Relaxed structures from a DFT study of N at the Σ5 (310)[001] symmetric tilt grain boundary in bcc Mo

They can include metastable forms and reference structures, such as a clean host or a free molecule. Learned potentials proposed many of the starting structures, and made any amorphous part.

A bicrystal and its third vector (Mo130N), relaxed in r2SCAN:
131
Lattice="7.8769 4.9818 -0.0029 -7.8769 4.9818 0.0028 -0.0096 -0.0002 26.4313" pbc="T T T"
Mo -4.725 4.439 0
Mo -1.574 4.438 0.004
Mo 1.576 4.445 0.001
Mo 4.725 4.439 -0.002
Mo 0 9.421 0.004
Mo -1.995 1.497 1.194
Mo 1.156 1.498 1.194
Mo -3.571 6.478 1.193
Mo -0.419 6.479 1.193
Mo 2.732 6.481 1.194
Mo -3.471 3.495 2.118
Mo -0.321 3.494 2.118
Mo 2.831 3.496 2.112
Mo -1.896 8.477 2.115
Mo 1.255 8.477 2.114
Mo -0.334 0.484 3.115
Mo -5.06 5.468 3.116
Mo -1.91 5.466 3.112
Mo 1.241 5.467 3.114
Mo 4.392 5.466 3.113
Mo -1.901 2.494 4.117
Mo 1.249 2.495 4.116
Mo -3.477 7.475 4.117
Mo -0.324 7.476 4.115
Mo 2.825 7.476 4.118
Mo -6.627 4.48 5.105
Mo -3.478 4.478 5.104
Mo -0.327 4.481 5.104
Mo 2.824 4.479 5.101
Mo 5.976 4.482 5.102
Mo -0.326 1.491 6.099
Mo -5.051 6.472 6.1
Mo -1.902 6.472 6.094
Mo 1.248 6.472 6.097
Mo 4.399 6.471 6.095
Mo -5.054 3.488 7.111
Mo -1.907 3.491 7.104
Mo 1.249 3.491 7.105
Mo 4.401 3.492 7.097
Mo -0.327 8.47 7.102
Mo -6.631 5.479 8.094
Mo -3.481 5.482 8.087
Mo -0.327 5.482 8.097
Mo 2.824 5.482 8.099
Mo 5.972 5.48 8.102
Mo -3.474 2.479 9.083
Mo -0.322 2.48 9.082
Mo 2.832 2.496 9.085
Mo -1.897 7.464 9.078
Mo 1.25 7.467 9.083
Mo -5.062 4.493 10.106
Mo -1.909 4.489 10.092
Mo 1.251 4.494 10.089
Mo 4.393 4.492 10.094
Mo -0.341 9.469 10.091
Mo 1.266 1.46 11.041
Mo -1.886 1.481 11.098
Mo -3.459 6.453 11.056
Mo -0.323 6.478 11.09
Mo 2.831 6.458 11.089
Mo -3.575 3.476 12.006
Mo -0.441 3.531 11.974
Mo -2.017 8.463 12.034
Mo 1.146 8.461 12.013
Mo 2.71 3.457 12.067
Mo -0.063 0.614 13.179
N 1.566 1.959 13.217
Mo -1.57 5.526 13.228
Mo 4.702 5.526 13.205
Mo 1.566 5.578 13.216
Mo -4.681 5.596 13.26
Mo -2.727 3.48 14.401
Mo 0.422 3.457 14.368
Mo -1.17 8.457 14.429
Mo 1.987 8.461 14.419
Mo 3.573 3.531 14.461
Mo -2.859 6.463 15.338
Mo 0.301 6.457 15.343
Mo 3.455 6.478 15.342
Mo -1.286 1.471 15.379
Mo 1.866 1.459 15.392
Mo -4.404 4.487 16.345
Mo -1.261 4.491 16.342
Mo 1.881 4.493 16.346
Mo 5.041 4.488 16.341
Mo 0.317 9.475 16.329
Mo 1.883 7.466 17.349
Mo -2.847 2.482 17.357
Mo 0.3 2.495 17.351
Mo 3.454 2.479 17.353
Mo -1.27 7.46 17.352
Mo -5.991 5.478 18.344
Mo -2.84 5.48 18.33
Mo 0.308 5.481 18.334
Mo 3.459 5.482 18.336
Mo 6.613 5.482 18.346
Mo -4.418 3.487 19.333
Mo -1.269 3.491 19.335
Mo 1.884 3.49 19.328
Mo 5.04 3.49 19.329
Mo 0.309 8.47 19.324
Mo 0.306 1.489 20.338
Mo -4.419 6.472 20.339
Mo -1.267 6.47 20.338
Mo 1.884 6.472 20.335
Mo 5.034 6.472 20.338
Mo -5.994 4.479 21.334
Mo -2.843 4.481 21.331
Mo 0.309 4.479 21.334
Mo 3.46 4.48 21.331
Mo 6.61 4.478 21.329
Mo -1.268 2.492 22.319
Mo 1.883 2.494 22.317
Mo -2.843 7.475 22.319
Mo 0.308 7.476 22.314
Mo 3.457 7.476 22.318
Mo 0.316 0.486 23.319
Mo -4.411 5.466 23.32
Mo -1.26 5.465 23.32
Mo 1.891 5.467 23.318
Mo 5.042 5.466 23.32
Mo -2.849 3.495 24.321
Mo 0.302 3.495 24.323
Mo 3.453 3.494 24.317
Mo -1.273 8.476 24.318
Mo 1.877 8.477 24.319
Mo -1.174 1.496 25.243
Mo 1.977 1.497 25.238
Mo -2.749 6.479 25.241
Mo 0.401 6.481 25.238
Mo 3.552 6.478 25.24

A bicrystal and its third vector (Mo52N), relaxed in r2SCAN:
53
Lattice="6.3016 0 0.0032 -1.5754 4.9818 -0.0002 0.0133 0.0034 26.4741" pbc="T T T"
Mo 1.574 4.441 0
Mo 4.727 4.439 0
Mo 1.151 1.497 1.193
Mo 4.302 1.498 1.191
Mo -0.324 3.496 2.113
Mo 2.828 3.496 2.114
Mo 2.811 0.487 3.11
Mo 5.963 0.484 3.113
Mo 1.243 2.495 4.115
Mo 4.392 2.493 4.115
Mo -0.333 4.481 5.101
Mo 2.817 4.477 5.1
Mo -0.333 1.491 6.093
Mo 2.818 1.489 6.096
Mo 1.241 3.485 7.109
Mo 4.388 3.491 7.097
Mo 1.237 0.495 8.091
Mo 4.386 0.499 8.087
Mo -0.324 2.484 9.074
Mo 2.821 2.488 9.085
Mo 1.23 4.484 10.11
Mo 4.382 4.478 10.092
Mo 1.266 1.461 11.044
Mo 4.435 1.463 11.05
Mo -0.512 3.539 11.998
Mo 2.671 3.46 12.117
Mo -0.062 0.677 13.195
N 1.598 1.959 13.237
Mo 3.288 0.725 13.274
Mo 0.491 3.463 14.373
Mo 3.669 3.534 14.489
Mo 1.91 1.452 15.413
Mo 5.049 1.484 15.428
Mo -1.2 4.506 16.37
Mo 1.944 4.481 16.376
Mo 0.358 2.507 17.387
Mo 3.501 2.483 17.396
Mo 1.941 0.511 18.385
Mo 5.091 0.501 18.383
Mo 1.938 3.5 19.369
Mo 5.09 3.495 19.374
Mo 0.36 1.497 20.375
Mo 3.51 1.501 20.377
Mo 0.361 4.487 21.368
Mo 3.512 4.488 21.373
Mo 1.935 2.5 22.357
Mo 5.087 2.503 22.362
Mo 0.368 0.495 23.363
Mo 3.518 0.493 23.362
Mo 0.352 3.504 24.357
Mo 3.501 3.505 24.358
Mo 2.029 1.507 25.283
Mo 5.179 1.504 25.284
